Relaxed structures from a DFT study of interstitial H at the coincidence interface of C54 TiSi2(001) with Ru(0001)

They can include metastable forms and reference structures, such as a clean host or a free molecule. Learned potentials proposed many of the starting structures, and made any amorphous part.

A periodic cell (HRu48Si56Ti28), relaxed in r2SCAN with the first 24 atoms held:
133
Lattice="9.5153 0 0 4.7153 8.2648 0 -1.969 -2.0813 23.2306" pbc="T T T"
Ru 2.445 -1.379 18.909
Ru 7.202 -1.379 18.909
Ru 4.803 2.753 18.909
Ru 9.56 2.753 18.909
Ru 0.071 0.02 18.952
Ru 4.828 0.02 18.952
Ru 2.451 1.391 18.99
Ru 7.209 1.391 18.99
Ru 2.429 4.152 18.952
Ru 7.186 4.152 18.952
Ru 4.808 5.523 18.99
Ru 9.566 5.523 18.99
Si -0.658 -1.303 20.881
Si 4.1 -1.303 20.881
Si 1.756 -0.006 20.886
Si 6.514 -0.006 20.886
Si 1.7 2.829 20.881
Si 6.458 2.829 20.881
Si 4.114 4.127 20.886
Si 8.872 4.127 20.886
Ti 4.128 1.396 21.057
Ti 8.885 1.396 21.057
Ti 6.485 5.529 21.057
Ti 11.243 5.529 21.057
Si 0.181 0.084 2.025
Si 4.938 0.084 2.025
Ti 2.596 1.478 2.035
Ti 7.353 1.479 2.036
Si 5.009 2.875 2.032
Si 9.765 2.875 2.03
Si 2.542 4.215 2.021
Si 7.296 4.216 2.025
Ti 4.954 5.611 2.035
Ti 9.711 5.611 2.033
Si 7.367 7.007 2.031
Si 12.124 7.007 2.03
Si 3.813 0.798 4.164
Si 8.571 0.799 4.161
Si 1.368 2.144 4.155
Si 6.123 2.142 4.162
Ti 3.768 3.535 4.163
Ti 8.524 3.536 4.162
Si 6.171 4.931 4.162
Si 10.93 4.922 4.15
Si 3.726 6.272 4.16
Si 8.483 6.273 4.161
Ti 6.125 7.667 4.16
Ti 10.885 7.668 4.159
Si 1.433 0.814 6.279
Si 6.206 0.812 6.29
Si 3.745 2.128 6.299
Si 8.5 2.131 6.297
Ti 6.149 3.534 6.288
Ti 10.911 3.532 6.281
Si 3.803 4.943 6.292
Si 8.562 4.943 6.295
Si 10.862 6.233 6.27
Si 6.097 6.263 6.294
Ti 8.512 7.667 6.287
Ti 13.263 7.668 6.283
Si 2.531 0.071 8.38
Si 7.362 0.062 8.423
Si 2.612 2.878 8.428
Si 7.365 2.878 8.425
Si 9.684 4.146 8.401
Si 4.914 4.161 8.414
Si 4.964 7.014 8.422
Si 9.856 7.07 8.382
Ti 4.969 1.446 8.463
Ti 9.73 1.46 8.456
Ti 7.314 5.591 8.456
Ti 12.078 5.596 8.458
H 8.511 6.541 9.442
Ti 2.511 1.441 10.502
Ti 7.269 1.468 10.513
Ti 4.861 5.586 10.496
Ti 9.644 5.578 10.479
Si 0.108 0.095 10.68
Si 4.892 0.126 10.709
Si 4.899 2.777 10.681
Si 9.673 2.772 10.68
Si 2.472 4.217 10.674
Si 7.226 4.21 10.681
Si 7.182 6.915 10.735
Si 12.022 6.912 10.687
Ru 1.651 0.036 12.601
Ru 6.43 0.018 12.587
Ru 1.656 2.759 12.611
Ru 6.406 2.759 12.614
Ru 4.021 4.15 12.572
Ru 8.783 4.151 12.566
Ru 4.011 6.89 12.611
Ru 8.767 6.894 12.593
Ru 4.01 1.395 12.666
Ru 8.772 1.384 12.658
Ru 6.368 5.513 12.655
Ru 11.125 5.521 12.652
Ru 4.829 0.013 14.748
Ru 2.434 1.39 14.736
Ru 7.193 1.388 14.73
Ru 9.568 2.766 14.745
Ru 2.43 4.15 14.75
Ru 4.793 5.517 14.728
Ru 9.548 5.521 14.722
Ru 7.17 6.895 14.746
Ru 0.069 0.016 14.756
Ru 4.81 2.767 14.753
Ru 7.191 4.147 14.752
Ru 11.926 6.893 14.75
Ru -0.715 -1.371 16.815
Ru 4.043 -1.371 16.812
Ru 1.663 0.009 16.815
Ru 6.419 0.01 16.814
Ru 4.019 1.383 16.839
Ru 8.776 1.385 16.839
Ru 1.642 2.765 16.814
Ru 6.401 2.763 16.814
Ru 4.019 4.144 16.814
Ru 8.779 4.144 16.812
Ru 6.377 5.515 16.838
Ru 11.132 5.516 16.838
Si 0.572 -1.983 23.143
Si 5.33 -1.982 23.143
Ti 2.995 -0.597 23.101
Ti 7.752 -0.597 23.1
Si 0.66 0.782 23.131
Si 5.417 0.783 23.133
Si 2.93 2.15 23.143
Si 7.687 2.15 23.142
Ti 5.352 3.535 23.101
Ti 10.11 3.535 23.1
Si 3.017 4.915 23.132
Si 7.775 4.916 23.132

A periodic cell (HRu48Si56Ti28), relaxed in r2SCAN with the first 24 atoms held:
133
Lattice="9.5153 0 0 4.7153 8.2648 0 -1.969 -2.0813 23.2306" pbc="T T T"
Ru 2.445 -1.379 18.909
Ru 7.202 -1.379 18.909
Ru 4.803 2.753 18.909
Ru 9.56 2.753 18.909
Ru 0.071 0.02 18.952
Ru 4.828 0.02 18.952
Ru 2.451 1.391 18.99
Ru 7.209 1.391 18.99
Ru 2.429 4.152 18.952
Ru 7.186 4.152 18.952
Ru 4.808 5.523 18.99
Ru 9.566 5.523 18.99
Si -0.658 -1.303 20.881
Si 4.1 -1.303 20.881
Si 1.756 -0.006 20.886
Si 6.514 -0.006 20.886
Si 1.7 2.829 20.881
Si 6.458 2.829 20.881
Si 4.114 4.127 20.886
Si 8.872 4.127 20.886
Ti 4.128 1.396 21.057
Ti 8.885 1.396 21.057
Ti 6.485 5.529 21.057
Ti 11.243 5.529 21.057
Si 0.189 0.103 2.025
Si 4.946 0.104 2.024
Ti 2.603 1.498 2.035
Ti 7.362 1.498 2.035
Si 5.017 2.895 2.03
Si 9.776 2.895 2.032
Si 2.547 4.236 2.024
Si 7.305 4.237 2.024
Ti 4.961 5.631 2.035
Ti 9.719 5.63 2.034
Si 7.374 7.028 2.031
Si 12.133 7.028 2.03
Si 3.83 0.835 4.158
Si 8.588 0.834 4.159
Si 1.381 2.172 4.165
Si 6.14 2.176 4.161
Ti 3.782 3.569 4.16
Ti 8.54 3.571 4.161
Si 6.185 4.964 4.16
Si 10.943 4.963 4.159
Si 3.739 6.308 4.161
Si 8.497 6.306 4.157
Ti 6.14 7.705 4.165
Ti 10.897 7.702 4.159
Ti 8.559 -0.557 6.282
Si 1.465 0.84 6.31
Si 6.215 0.848 6.289
Si 3.757 2.166 6.291
Si 8.508 2.166 6.288
Ti 6.162 3.573 6.287
Ti 10.92 3.573 6.285
Si 3.814 4.976 6.289
Si 8.57 4.978 6.292
Si 6.121 6.296 6.289
Si 10.874 6.295 6.289
Ti 8.531 7.701 6.276
Si 2.677 0.06 8.406
Si 7.329 0.079 8.411
Si 2.634 2.941 8.412
Si 7.38 2.93 8.422
Si 4.939 4.217 8.419
Si 9.692 4.218 8.413
Si 4.95 7.002 8.383
Si 9.763 7.048 8.419
Ti 4.984 1.503 8.455
Ti 9.731 1.504 8.463
Ti 7.341 5.643 8.457
Ti 12.097 5.634 8.451
H 1.33 0.563 9.537
Ti 2.552 1.53 10.497
Ti 7.282 1.506 10.498
Ti 9.638 5.634 10.505
Ti 4.892 5.653 10.5
Si 0.03 0.091 10.731
Si 4.89 0.13 10.677
Si 4.926 2.826 10.669
Si 9.674 2.846 10.681
Si 2.493 4.272 10.672
Si 7.234 4.265 10.673
Si 7.293 6.919 10.695
Si 12.022 6.927 10.681
Ru 1.66 0.002 12.552
Ru 6.423 0.011 12.568
Ru 1.652 2.751 12.611
Ru 6.409 2.752 12.611
Ru 4.022 4.141 12.566
Ru 8.773 4.145 12.57
Ru 3.994 6.867 12.639
Ru 8.772 6.886 12.619
Ru 4.013 1.368 12.658
Ru 8.771 1.382 12.659
Ru 6.368 5.499 12.664
Ru 11.13 5.503 12.66
Ru 0.073 0.007 14.749
Ru 2.431 1.375 14.723
Ru 7.193 1.38 14.727
Ru 4.81 2.752 14.746
Ru 9.569 2.756 14.749
Ru 4.793 5.507 14.738
Ru 9.549 5.511 14.731
Ru 7.166 6.888 14.745
Ru 4.831 0.008 14.755
Ru 2.429 4.137 14.751
Ru 7.186 4.136 14.754
Ru 11.919 6.885 14.753
Ru -0.716 -1.375 16.814
Ru 4.041 -1.375 16.814
Ru 1.662 0.005 16.812
Ru 6.42 0.006 16.814
Ru 4.017 1.378 16.838
Ru 8.777 1.378 16.838
Ru 1.643 2.756 16.812
Ru 6.4 2.756 16.814
Ru 4.019 4.135 16.813
Ru 8.777 4.137 16.813
Ru 6.377 5.511 16.839
Ru 11.133 5.509 16.84
Si 0.58 -1.966 23.143
Si 5.337 -1.966 23.143
Ti 3.002 -0.581 23.1
Ti 7.76 -0.581 23.101
Si 0.667 0.799 23.131
Si 5.425 0.799 23.131
Si 2.937 2.166 23.142
Si 7.694 2.166 23.142
Ti 5.359 3.552 23.1
Ti 10.117 3.551 23.1
Si 3.025 4.932 23.131
Si 7.782 4.931 23.131

A periodic cell (HRu48Si56Ti28), relaxed in r2SCAN with the first 24 atoms held:
133
Lattice="9.5153 0 0 4.7153 8.2648 0 -1.969 -2.0813 23.2306" pbc="T T T"
Ru 2.445 -1.379 18.909
Ru 7.202 -1.379 18.909
Ru 4.803 2.753 18.909
Ru 9.56 2.753 18.909
Ru 0.071 0.02 18.952
Ru 4.828 0.02 18.952
Ru 2.451 1.391 18.99
Ru 7.209 1.391 18.99
Ru 2.429 4.152 18.952
Ru 7.186 4.152 18.952
Ru 4.808 5.523 18.99
Ru 9.566 5.523 18.99
Si -0.658 -1.303 20.881
Si 4.1 -1.303 20.881
Si 1.756 -0.006 20.886
Si 6.514 -0.006 20.886
Si 1.7 2.829 20.881
Si 6.458 2.829 20.881
Si 4.114 4.127 20.886
Si 8.872 4.127 20.886
Ti 4.128 1.396 21.057
Ti 8.885 1.396 21.057
Ti 6.485 5.529 21.057
Ti 11.243 5.529 21.057
Si 0.177 0.094 2.023
Si 4.934 0.095 2.024
Ti 2.591 1.489 2.035
Ti 7.348 1.489 2.032
Si 5.003 2.886 2.03
Si 9.761 2.886 2.03
Si 2.534 4.227 2.024
Si 7.291 4.227 2.025
Ti 4.95 5.621 2.033
Ti 9.706 5.62 2.034
Si 7.362 7.019 2.03
Si 12.119 7.018 2.029
Si 3.81 0.816 4.161
Si 8.568 0.822 4.152
Si 1.365 2.161 4.159
Si 6.122 2.162 4.157
Ti 3.765 3.552 4.16
Ti 8.521 3.553 4.162
Si 10.925 4.947 4.162
Si 6.168 4.951 4.163
Si 3.72 6.286 4.154
Si 8.477 6.289 4.158
Ti 6.121 7.683 4.161
Ti 10.88 7.685 4.159
Si 1.429 0.829 6.283
Si 6.19 0.834 6.283
Si 3.736 2.148 6.295
Si 8.494 2.148 6.296
Ti 6.143 3.556 6.284
Ti 10.899 3.553 6.288
Si 3.793 4.96 6.287
Si 8.556 4.962 6.288
Si 6.087 6.287 6.309
Si 10.849 6.277 6.295
Ti 8.506 7.684 6.282
Ti 13.242 7.695 6.261
Si 2.585 0.102 8.377
Si 7.291 0.066 8.402
Si 2.606 2.896 8.43
Si 7.367 2.899 8.42
Si 4.905 4.165 8.407
Si 9.676 4.183 8.416
Si 9.725 7.031 8.425
Si 4.839 7.061 8.38
Ti 4.968 1.481 8.455
Ti 9.724 1.47 8.457
Ti 7.329 5.615 8.476
Ti 12.077 5.606 8.457
H 6.128 6.516 9.533
Ti 2.489 1.45 10.499
Ti 7.25 1.478 10.5
Ti 4.836 5.613 10.483
Ti 9.621 5.599 10.499
Si 0.078 0.138 10.694
Si 4.876 0.112 10.675
Si 4.89 2.781 10.684
Si 9.653 2.789 10.679
Si 2.465 4.235 10.675
Si 7.23 4.221 10.694
Si 12 6.917 10.68
Si 7.345 6.926 10.753
Ru 1.662 0.012 12.567
Ru 6.425 0.015 12.572
Ru 1.656 2.755 12.605
Ru 6.411 2.753 12.611
Ru 4.027 4.148 12.566
Ru 8.788 4.145 12.586
Ru 4.012 6.886 12.601
Ru 4.014 1.379 12.655
Ru 8.769 1.386 12.664
Ru 6.377 5.51 12.654
Ru 11.129 5.511 12.66
Ru 8.798 6.886 12.655
Ru 2.435 1.382 14.726
Ru 7.194 1.382 14.731
Ru 4.812 2.759 14.747
Ru 9.575 2.758 14.75
Ru 2.436 4.141 14.749
Ru 4.795 5.516 14.724
Ru 9.558 5.508 14.741
Ru 7.17 6.89 14.747
Ru 11.931 6.89 14.749
Ru 0.074 0.009 14.75
Ru 4.837 0.019 14.758
Ru 7.19 4.142 14.75
Ru -0.712 -1.374 16.813
Ru 4.044 -1.372 16.816
Ru 1.664 0.007 16.812
Ru 6.423 0.007 16.815
Ru 4.019 1.382 16.84
Ru 8.779 1.38 16.839
Ru 1.646 2.759 16.814
Ru 6.402 2.76 16.814
Ru 4.023 4.141 16.812
Ru 8.778 4.138 16.814
Ru 6.377 5.513 16.838
Ru 11.139 5.512 16.84
Si 0.572 -1.974 23.142
Si 5.33 -1.974 23.14
Ti 2.995 -0.589 23.1
Ti 7.752 -0.589 23.099
Si 0.66 0.791 23.133
Si 5.418 0.792 23.132
Si 2.929 2.158 23.141
Si 7.687 2.158 23.142
Ti 5.352 3.543 23.1
Ti 10.11 3.543 23.099
Si 3.017 4.924 23.132
Si 7.775 4.924 23.133

A periodic cell (HRu48Si56Ti28), relaxed in r2SCAN with the first 24 atoms held:
133
Lattice="9.5153 0 0 4.7153 8.2648 0 -1.969 -2.0813 23.2306" pbc="T T T"
Ru 2.445 -1.379 18.909
Ru 7.202 -1.379 18.909
Ru 4.803 2.753 18.909
Ru 9.56 2.753 18.909
Ru 0.071 0.02 18.952
Ru 4.828 0.02 18.952
Ru 2.451 1.391 18.99
Ru 7.209 1.391 18.99
Ru 2.429 4.152 18.952
Ru 7.186 4.152 18.952
Ru 4.808 5.523 18.99
Ru 9.566 5.523 18.99
Si -0.658 -1.303 20.881
Si 4.1 -1.303 20.881
Si 1.756 -0.006 20.886
Si 6.514 -0.006 20.886
Si 1.7 2.829 20.881
Si 6.458 2.829 20.881
Si 4.114 4.127 20.886
Si 8.872 4.127 20.886
Ti 4.128 1.396 21.057
Ti 8.885 1.396 21.057
Ti 6.485 5.529 21.057
Ti 11.243 5.529 21.057
Si 0.189 0.098 2.026
Si 4.946 0.098 2.025
Ti 2.603 1.493 2.035
Ti 7.361 1.493 2.035
Si 5.017 2.889 2.031
Si 9.774 2.889 2.031
Si 2.546 4.231 2.025
Si 7.303 4.231 2.026
Ti 4.961 5.625 2.036
Ti 9.718 5.625 2.036
Si 7.375 7.022 2.032
Si 12.132 7.021 2.031
Si 3.825 0.822 4.162
Si 8.582 0.821 4.16
Si 1.381 2.166 4.16
Si 6.138 2.166 4.161
Ti 3.78 3.56 4.161
Ti 8.537 3.561 4.161
Si 6.183 4.955 4.163
Si 10.941 4.956 4.162
Si 3.737 6.297 4.162
Si 8.495 6.297 4.163
Ti 6.137 7.691 4.163
Ti 10.895 7.692 4.161
Si 1.453 0.836 6.286
Si 6.214 0.834 6.288
Si 3.757 2.157 6.294
Si 8.519 2.154 6.289
Ti 6.163 3.561 6.287
Ti 10.92 3.562 6.286
Si 3.815 4.968 6.29
Si 8.571 4.967 6.295
Si 6.118 6.287 6.301
Si 10.872 6.287 6.295
Ti 8.521 7.695 6.288
Ti 13.28 7.694 6.286
Si 2.58 0.088 8.405
Si 7.336 0.067 8.408
Ti 4.986 1.491 8.449
Ti 9.742 1.488 8.447
Si 2.628 2.914 8.418
Si 7.388 2.892 8.412
Si 4.938 4.202 8.412
Si 9.694 4.199 8.413
Si 4.985 7.043 8.421
Si 9.745 7.045 8.42
Ti 7.344 5.621 8.465
Ti 12.101 5.622 8.452
Ti 2.519 1.503 10.498
Ti 7.274 1.477 10.498
Ti 4.884 5.624 10.501
Ti 9.633 5.624 10.491
Si 7.184 4.167 10.627
Si 7.254 7.026 10.621
Si 0.109 0.124 10.668
Si 4.886 0.132 10.662
Si 4.9 2.791 10.674
Si 9.68 2.79 10.657
Si 2.476 4.258 10.667
Si 12.031 6.927 10.673
H 8.095 5.531 11.894
Ru 1.654 0.016 12.561
Ru 6.424 0.014 12.566
Ru 6.398 2.743 12.612
Ru 1.651 2.75 12.609
Ru 4.015 4.146 12.565
Ru 8.785 4.08 12.556
Ru 4.006 6.882 12.613
Ru 8.777 6.95 12.612
Ru 4.012 1.376 12.66
Ru 8.77 1.373 12.659
Ru 6.333 5.502 12.658
Ru 11.136 5.508 12.65
Ru 2.431 1.38 14.729
Ru 7.191 1.38 14.73
Ru 4.806 2.757 14.748
Ru 2.427 4.141 14.748
Ru 4.788 5.512 14.733
Ru 9.552 5.513 14.729
Ru 7.16 6.89 14.745
Ru 11.922 6.888 14.746
Ru 0.07 0.009 14.751
Ru 4.834 0.02 14.761
Ru 9.57 2.751 14.752
Ru 7.181 4.137 14.752
Ru -0.717 -1.375 16.812
Ru 4.041 -1.372 16.811
Ru 1.663 0.005 16.811
Ru 6.421 0.005 16.815
Ru 4.017 1.38 16.84
Ru 8.776 1.38 16.84
Ru 1.643 2.76 16.815
Ru 6.4 2.759 16.813
Ru 4.017 4.14 16.813
Ru 8.776 4.137 16.81
Ru 6.375 5.511 16.842
Ru 11.134 5.511 16.837
Si 0.578 -1.971 23.143
Si 5.335 -1.971 23.143
Ti 3 -0.586 23.101
Ti 7.758 -0.586 23.101
Si 0.665 0.794 23.132
Si 5.423 0.795 23.132
Si 2.935 2.161 23.143
Si 7.693 2.162 23.143
Ti 5.358 3.547 23.101
Ti 10.116 3.546 23.101
Si 3.023 4.927 23.132
Si 7.781 4.927 23.132

A periodic cell (HRu48Si56Ti28), relaxed in r2SCAN with the first 24 atoms held:
133
Lattice="9.5153 0 0 4.7153 8.2648 0 -1.969 -2.0813 23.2306" pbc="T T T"
Ru 2.445 -1.379 18.909
Ru 7.202 -1.379 18.909
Ru 4.803 2.753 18.909
Ru 9.56 2.753 18.909
Ru 0.071 0.02 18.952
Ru 4.828 0.02 18.952
Ru 2.451 1.391 18.99
Ru 7.209 1.391 18.99
Ru 2.429 4.152 18.952
Ru 7.186 4.152 18.952
Ru 4.808 5.523 18.99
Ru 9.566 5.523 18.99
Si -0.658 -1.303 20.881
Si 4.1 -1.303 20.881
Si 1.756 -0.006 20.886
Si 6.514 -0.006 20.886
Si 1.7 2.829 20.881
Si 6.458 2.829 20.881
Si 4.114 4.127 20.886
Si 8.872 4.127 20.886
Ti 4.128 1.396 21.057
Ti 8.885 1.396 21.057
Ti 6.485 5.529 21.057
Ti 11.243 5.529 21.057
Si 0.186 0.095 2.022
Si 4.944 0.094 2.023
Ti 2.601 1.488 2.031
Ti 7.358 1.489 2.032
Si 5.014 2.885 2.028
Si 9.771 2.885 2.028
Si 2.543 4.227 2.022
Si 7.301 4.227 2.022
Ti 4.958 5.621 2.032
Ti 9.716 5.621 2.032
Si 7.372 7.018 2.027
Si 12.129 7.018 2.028
Si 3.821 0.815 4.157
Si 8.579 0.815 4.157
Si 1.376 2.158 4.156
Si 6.134 2.158 4.157
Ti 3.776 3.552 4.157
Ti 8.533 3.552 4.157
Si 6.178 4.947 4.157
Si 10.936 4.948 4.157
Si 3.733 6.29 4.156
Si 8.491 6.29 4.156
Ti 6.133 7.684 4.156
Ti 10.891 7.684 4.157
Si 1.454 0.826 6.283
Si 6.209 0.827 6.285
Si 3.754 2.147 6.29
Si 8.51 2.147 6.288
Ti 6.16 3.554 6.281
Ti 10.916 3.553 6.28
Si 3.812 4.959 6.285
Si 8.567 4.961 6.283
Si 6.112 6.281 6.288
Si 10.869 6.279 6.29
Ti 8.519 7.686 6.279
Ti 13.276 7.686 6.279
Si 2.577 0.06 8.399
Si 7.334 0.057 8.4
Ti 4.981 1.479 8.447
Ti 9.74 1.482 8.438
Si 2.624 2.902 8.41
Si 7.381 2.9 8.416
Si 4.932 4.191 8.407
Si 9.687 4.194 8.403
Ti 7.339 5.611 8.443
Ti 12.095 5.606 8.444
Si 4.979 7.032 8.412
Si 9.737 7.031 8.416
Ti 2.511 1.485 10.485
Ti 7.261 1.473 10.486
Ti 4.871 5.615 10.492
Ti 9.629 5.606 10.497
Si 0.115 0.114 10.641
Si 7.285 6.895 10.649
Si 12.003 6.923 10.649
Si 4.875 0.111 10.665
Si 4.909 2.794 10.667
Si 9.67 2.808 10.656
Si 7.23 4.242 10.664
Si 2.478 4.253 10.666
Ru 1.745 0.007 12.479
Ru 6.417 0.01 12.561
Ru 4.017 1.382 12.647
Ru 8.729 1.454 12.597
Ru 1.656 2.763 12.598
Ru 6.409 2.76 12.604
Ru 4.022 4.145 12.563
Ru 8.778 4.152 12.571
Ru 3.968 6.824 12.563
Ru 8.771 6.885 12.606
Ru 6.375 5.499 12.656
Ru 11.128 5.512 12.658
H 0.111 0.009 13.112
Ru 4.827 0.013 14.746
Ru 2.435 1.38 14.722
Ru 7.191 1.385 14.726
Ru 4.809 2.758 14.739
Ru 9.57 2.76 14.747
Ru 2.431 4.143 14.748
Ru 4.79 5.511 14.73
Ru 9.548 5.516 14.724
Ru 7.17 6.892 14.745
Ru 0.066 0.015 14.836
Ru 7.188 4.141 14.751
Ru 11.921 6.889 14.751
Ru -0.724 -1.388 16.826
Ru 4.042 -1.373 16.81
Ru 1.679 0.009 16.823
Ru 6.415 0.008 16.812
Ru 4.018 1.38 16.836
Ru 1.645 2.76 16.813
Ru 6.399 2.759 16.812
Ru 4.02 4.138 16.811
Ru 8.779 4.14 16.81
Ru 6.377 5.511 16.838
Ru 11.133 5.513 16.837
Ru 8.767 1.395 16.851
Si 0.576 -1.974 23.14
Si 5.333 -1.974 23.141
Ti 2.999 -0.589 23.099
Ti 7.756 -0.589 23.099
Si 0.664 0.792 23.13
Si 5.421 0.791 23.13
Si 2.933 2.158 23.14
Si 7.691 2.158 23.141
Ti 5.356 3.543 23.099
Ti 10.114 3.544 23.099
Si 3.021 4.923 23.13
Si 7.778 4.924 23.131

A periodic cell (HRu48Si56Ti28), relaxed in r2SCAN with the first 24 atoms held:
133
Lattice="9.5153 0 0 4.7153 8.2648 0 -1.969 -2.0813 23.2306" pbc="T T T"
Ru 2.445 -1.379 18.909
Ru 7.202 -1.379 18.909
Ru 4.803 2.753 18.909
Ru 9.56 2.753 18.909
Ru 0.071 0.02 18.952
Ru 4.828 0.02 18.952
Ru 2.451 1.391 18.99
Ru 7.209 1.391 18.99
Ru 2.429 4.152 18.952
Ru 7.186 4.152 18.952
Ru 4.808 5.523 18.99
Ru 9.566 5.523 18.99
Si -0.658 -1.303 20.881
Si 4.1 -1.303 20.881
Si 1.756 -0.006 20.886
Si 6.514 -0.006 20.886
Si 1.7 2.829 20.881
Si 6.458 2.829 20.881
Si 4.114 4.127 20.886
Si 8.872 4.127 20.886
Ti 4.128 1.396 21.057
Ti 8.885 1.396 21.057
Ti 6.485 5.529 21.057
Ti 11.243 5.529 21.057
Si 0.184 0.11 2.024
Si 4.944 0.111 2.022
Ti 2.602 1.504 2.029
Ti 7.358 1.506 2.033
Si 5.013 2.904 2.028
Si 9.775 2.902 2.022
Si 2.544 4.243 2.021
Si 7.299 4.244 2.02
Ti 4.956 5.639 2.032
Ti 9.716 5.637 2.027
Si 7.365 7.037 2.023
Si 12.129 7.035 2.028
Si 1.376 2.179 4.149
Ti 8.536 3.575 4.146
Si 8.5 6.339 4.138
Si 3.825 0.845 4.157
Si 8.585 0.845 4.162
Si 6.134 2.185 4.157
Ti 3.778 3.582 4.159
Si 6.179 4.978 4.154
Si 10.937 4.98 4.152
Si 3.735 6.322 4.159
Ti 6.136 7.715 4.16
Ti 10.896 7.716 4.159
Si 8.5 4.999 6.222
Ti 3.801 -0.547 6.282
Ti 8.559 -0.544 6.289
Si 1.453 0.867 6.295
Si 6.223 0.867 6.289
Si 3.759 2.172 6.288
Si 8.519 2.191 6.302
Ti 6.155 3.586 6.279
Ti 10.937 3.582 6.256
Si 3.814 4.992 6.287
Si 6.102 6.317 6.291
Si 10.874 6.32 6.29
Si 9.719 4.472 8.222
Si 2.576 0.095 8.413
Si 7.341 0.094 8.414
Si 2.644 2.93 8.413
Si 7.336 2.921 8.415
Si 4.933 4.227 8.409
Ti 7.346 5.652 8.441
Si 4.982 7.063 8.428
Si 9.749 7.119 8.435
Ti 4.981 1.516 8.455
Ti 9.747 1.562 8.482
Ti 12.1 5.648 8.455
H 9.657 3.227 9.338
Ti 2.545 1.504 10.507
Ti 7.253 1.498 10.502
Ti 4.883 5.631 10.504
Ti 9.631 5.648 10.5
Si 0.113 0.082 10.666
Si 4.883 0.139 10.675
Si 4.924 2.826 10.668
Si 2.486 4.261 10.676
Si 7.251 4.259 10.657
Si 7.267 6.943 10.668
Si 12.034 6.942 10.679
Si 9.653 2.585 10.877
Ru 8.784 4.136 12.538
Ru 1.663 0.002 12.565
Ru 6.423 0.003 12.572
Ru 1.684 2.749 12.646
Ru 6.409 2.745 12.614
Ru 4.028 4.134 12.565
Ru 11.133 5.502 12.649
Ru 4.01 6.872 12.624
Ru 8.772 6.88 12.598
Ru 8.754 1.32 12.709
Ru 4.02 1.37 12.659
Ru 6.378 5.498 12.652
Ru 2.44 1.368 14.732
Ru 7.174 1.38 14.745
Ru 7.192 4.133 14.748
Ru 4.798 5.503 14.729
Ru 9.552 5.504 14.722
Ru 7.17 6.882 14.744
Ru 0.083 -0.014 14.766
Ru 4.83 -0.002 14.751
Ru 4.812 2.749 14.751
Ru 9.568 2.75 14.753
Ru 2.433 4.146 14.759
Ru 11.926 6.879 14.751
Ru -0.714 -1.383 16.817
Ru 4.043 -1.381 16.812
Ru 1.666 0 16.818
Ru 6.418 0 16.815
Ru 4.02 1.375 16.84
Ru 8.776 1.373 16.84
Ru 1.645 2.755 16.814
Ru 6.4 2.76 16.82
Ru 4.021 4.134 16.814
Ru 8.778 4.138 16.811
Ru 6.38 5.508 16.838
Ru 11.131 5.509 16.842
Si 0.579 -1.959 23.138
Si 5.336 -1.96 23.14
Ti 3.002 -0.575 23.1
Ti 7.759 -0.577 23.098
Si 0.667 0.805 23.129
Si 5.425 0.804 23.13
Si 2.937 2.172 23.14
Si 7.694 2.171 23.138
Ti 5.36 3.556 23.098
Ti 10.117 3.557 23.099
Si 3.025 4.937 23.13
Si 7.783 4.938 23.13
